Relaxed crystal structures

La2V5Sb3 (P-3m1), relaxed in r2SCAN+rVV10:
{"group": "P-3m1", "cell": {"a": 4.906, "c": 11.301}, "sites": [["La", "2d", "1/3", "2/3", 0.3456], ["V", "2c", 0, 0, 0.1006], ["V", "3e", 0.5, 0, 0], ["Sb", "1b", 0, 0, 0.5], ["Sb", "2d", "1/3", "2/3", 0.7937]]}

La2V5Sb3 (Amm2), relaxed in r2SCAN+rVV10:
{"group": "Amm2", "cell": {"a": 4.78, "b": 4.764, "c": 40.277}, "sites": [["Sb", "2a", 0, 0, 0.9963], ["V", "4c", 0.2702, 0, 0.4988], ["V", "2b", 0.5, 0, 0.0255], ["V", "2b", 0.5, 0, 0.5571], ["V", "4d", 0, 0.2586, 0.0572], ["V", "2b", 0.5, 0, 0.0842], ["V", "4c", 0.2728, 0, 0.6159], ["Sb", "2a", 0, 0, 0.1177], ["V", "2b", 0.5, 0, 0.1475], ["Sb", "2b", 0.5, 0, 0.6858], ["La", "2a", 0, 0, 0.1979], ["La", "2b", 0.5, 0, 0.7753], ["Sb", "2a", 0, 0, 0.2759], ["Sb", "2b", 0.5, 0, 0.8545], ["La", "2a", 0, 0, 0.3557], ["La", "2b", 0.5, 0, 0.9369], ["Sb", "2a", 0, 0, 0.4341]]}

La2V5Sb3 (Amm2), relaxed in r2SCAN+rVV10:
{"group": "Amm2", "cell": {"a": 4.779, "b": 4.755, "c": 162.168}, "sites": [["Sb", "2a", 0, 0, 0.9994], ["V", "4e", 0.5, 0.2745, 0], ["V", "2b", 0.5, 0, 0.5146], ["V", "4c", 0.2587, 0, 0.0145], ["Sb", "2a", 0, 0, 0.0297], ["V", "4e", 0.5, 0.2614, 0.029], ["Sb", "2b", 0.5, 0, 0.5446], ["V", "4c", 0.2384, 0, 0.0452], ["V", "2a", 0, 0, 0.0598], ["V", "4e", 0.5, 0.2422, 0.0598], ["Sb", "2b", 0.5, 0, 0.575], ["V", "4c", 0.2388, 0, 0.0743], ["Sb", "2a", 0, 0, 0.0899], ["V", "4e", 0.5, 0.2605, 0.0906], ["V", "2b", 0.5, 0, 0.6051], ["V", "4c", 0.2577, 0, 0.1051], ["Sb", "2a", 0, 0, 0.1203], ["V", "4e", 0.5, 0.2607, 0.1197], ["Sb", "2b", 0.5, 0, 0.6352], ["V", "4c", 0.2383, 0, 0.1359], ["V", "2a", 0, 0, 0.1505], ["V", "4e", 0.5, 0.2421, 0.1505], ["Sb", "2b", 0.5, 0, 0.6655], ["V", "4c", 0.2259, 0, 0.1651], ["V", "2a", 0, 0, 0.5066], ["V", "2a", 0, 0, 0.5214], ["V", "2a", 0, 0, 0.5372], ["V", "2a", 0, 0, 0.5527], ["V", "2a", 0, 0, 0.5669], ["V", "2a", 0, 0, 0.5824], ["V", "2a", 0, 0, 0.598], ["V", "2a", 0, 0, 0.6122], ["V", "2a", 0, 0, 0.6278], ["V", "2a", 0, 0, 0.6434], ["V", "2a", 0, 0, 0.6574], ["V", "2a", 0, 0, 0.6728], ["La", "2b", 0.5, 0, 0.6855], ["Sb", "2a", 0, 0, 0.1824], ["La", "2a", 0, 0, 0.2046], ["Sb", "2b", 0.5, 0, 0.7049], ["La", "2b", 0.5, 0, 0.7248], ["Sb", "2a", 0, 0, 0.2243], ["La", "2a", 0, 0, 0.2445], ["Sb", "2b", 0.5, 0, 0.7445], ["La", "2b", 0.5, 0, 0.7645], ["Sb", "2a", 0, 0, 0.2644], ["La", "2a", 0, 0, 0.2845], ["Sb", "2b", 0.5, 0, 0.7845], ["La", "2b", 0.5, 0, 0.8045], ["Sb", "2a", 0, 0, 0.3044], ["La", "2a", 0, 0, 0.3244], ["Sb", "2b", 0.5, 0, 0.8244], ["La", "2b", 0.5, 0, 0.8444], ["Sb", "2a", 0, 0, 0.3444], ["La", "2a", 0, 0, 0.3644], ["Sb", "2b", 0.5, 0, 0.8644], ["La", "2b", 0.5, 0, 0.8844], ["Sb", "2a", 0, 0, 0.3844], ["La", "2a", 0, 0, 0.4044], ["Sb", "2b", 0.5, 0, 0.9044], ["La", "2b", 0.5, 0, 0.9244], ["Sb", "2a", 0, 0, 0.4244], ["La", "2a", 0, 0, 0.4444], ["Sb", "2b", 0.5, 0, 0.9443], ["La", "2b", 0.5, 0, 0.9642], ["Sb", "2a", 0, 0, 0.4644], ["La", "2a", 0, 0, 0.4846], ["Sb", "2b", 0.5, 0, 0.984]]}

La2V5Sb3 (Cmcm), relaxed in r2SCAN+rVV10:
{"group": "Cmcm", "cell": {"a": 4.508, "b": 43.587, "c": 4.509}, "sites": [["V", "4c", 0, 0.0144, 0.25], ["V", "4c", 0, 0.4848, 0.25], ["V", "4c", 0, 0.552, 0.25], ["Sb", "4c", 0, 0.9496, 0.25], ["V", "4c", 0, 0.0864, 0.25], ["V", "4c", 0, 0.4143, 0.25], ["Sb", "4c", 0, 0.6251, 0.25], ["La", "4c", 0, 0.8594, 0.25], ["La", "4c", 0, 0.7128, 0.25], ["Sb", "4c", 0, 0.7865, 0.25]]}

La2V5Sb3 (P4mm), relaxed in r2SCAN+rVV10:
{"group": "P4mm", "cell": {"a": 4.164, "c": 12.919}, "sites": [["La", "1a", 0, 0, 0], ["La", "1b", 0.5, 0.5, 0.4867], ["V", "2c", 0.5, 0, 0.2211], ["V", "2c", 0.5, 0, 0.7496], ["Sb", "1a", 0, 0, 0.3598], ["Sb", "1a", 0, 0, 0.6147], ["V", "1b", 0.5, 0.5, 0.1113], ["Sb", "1b", 0.5, 0.5, 0.8887]]}

La2V5Sb3 (Amm2), relaxed in r2SCAN+rVV10:
{"group": "Amm2", "cell": {"a": 4.753, "b": 4.725, "c": 40.802}, "sites": [["Sb", "2a", 0, 0, 0.999], ["V", "4e", 0.5, 0.264, -0.0036], ["V", "2a", 0, 0, 0.5261], ["Sb", "2b", 0.5, 0, 0.5568], ["V", "4c", 0.2354, 0, 0.0618], ["V", "2a", 0, 0, 0.59], ["V", "2a", 0, 0, 0.1258], ["V", "4e", 0.5, 0.2515, 0.1162], ["V", "2a", 0, 0, 0.6478], ["Sb", "2a", 0, 0, 0.1939], ["La", "2b", 0.5, 0, 0.699], ["La", "2a", 0, 0, 0.2765], ["Sb", "2b", 0.5, 0, 0.7769], ["Sb", "2a", 0, 0, 0.3556], ["La", "2b", 0.5, 0, 0.8557], ["La", "2a", 0, 0, 0.4369], ["Sb", "2b", 0.5, 0, 0.9335]]}

La2V5Sb3 (R-3m), relaxed in r2SCAN+rVV10:
{"group": "R-3m", "cell": {"a": 4.451, "c": 155.63}, "sites": [["La", "6c", 0, 0, 0.0655], ["La", "6c", 0, 0, 0.1398], ["La", "6c", 0, 0, 0.2182], ["La", "6c", 0, 0, 0.4236], ["V", "6c", 0, 0, 0.0074], ["V", "6c", 0, 0, 0.0425], ["V", "6c", 0, 0, 0.1627], ["V", "6c", 0, 0, 0.2872], ["V", "6c", 0, 0, 0.3027], ["V", "6c", 0, 0, 0.3198], ["V", "6c", 0, 0, 0.3355], ["V", "6c", 0, 0, 0.3509], ["V", "6c", 0, 0, 0.3682], ["V", "6c", 0, 0, 0.4923], ["Sb", "6c", 0, 0, 0.0248], ["Sb", "6c", 0, 0, 0.1027], ["Sb", "6c", 0, 0, 0.1801], ["Sb", "6c", 0, 0, 0.2557], ["Sb", "6c", 0, 0, 0.3856], ["Sb", "6c", 0, 0, 0.4611]]}

La2V5Sb3 (R3m), relaxed in r2SCAN+rVV10:
{"group": "R3m", "cell": {"a": 4.443, "c": 156.181}, "sites": [["V", "3a", 0, 0, 0.6729], ["V", "3a", 0, 0, 0.3431], ["V", "3a", 0, 0, 0.0174], ["V", "3a", 0, 0, 0.6884], ["V", "3a", 0, 0, 0.0347], ["V", "3a", 0, 0, 0.7054], ["V", "3a", 0, 0, 0.3781], ["V", "3a", 0, 0, 0.05], ["V", "3a", 0, 0, 0.7211], ["V", "3a", 0, 0, 0.3929], ["V", "3a", 0, 0, 0.0657], ["V", "3a", 0, 0, 0.7364], ["V", "3a", 0, 0, 0.0829], ["V", "3a", 0, 0, 0.7536], ["V", "3a", 0, 0, 0.4275], ["V", "3a", 0, 0, 0.0983], ["V", "3a", 0, 0, 0.4442], ["V", "3a", 0, 0, 0.1152], ["V", "3a", 0, 0, 0.7894], ["V", "3a", 0, 0, 0.4596], ["Sb", "3a", 0, 0, 0.0001], ["Sb", "3a", 0, 0, 0.3608], ["Sb", "3a", 0, 0, 0.4101], ["Sb", "3a", 0, 0, 0.7714], ["Sb", "3a", 0, 0, 0.1326], ["Sb", "3a", 0, 0, 0.4912], ["Sb", "3a", 0, 0, 0.8496], ["Sb", "3a", 0, 0, 0.2079], ["Sb", "3a", 0, 0, 0.5663], ["Sb", "3a", 0, 0, 0.9247], ["Sb", "3a", 0, 0, 0.2831], ["Sb", "3a", 0, 0, 0.6414], ["La", "3a", 0, 0, 0.8124], ["La", "3a", 0, 0, 0.1705], ["La", "3a", 0, 0, 0.5288], ["La", "3a", 0, 0, 0.8871], ["La", "3a", 0, 0, 0.2455], ["La", "3a", 0, 0, 0.6038], ["La", "3a", 0, 0, 0.9621], ["La", "3a", 0, 0, 0.3202]]}
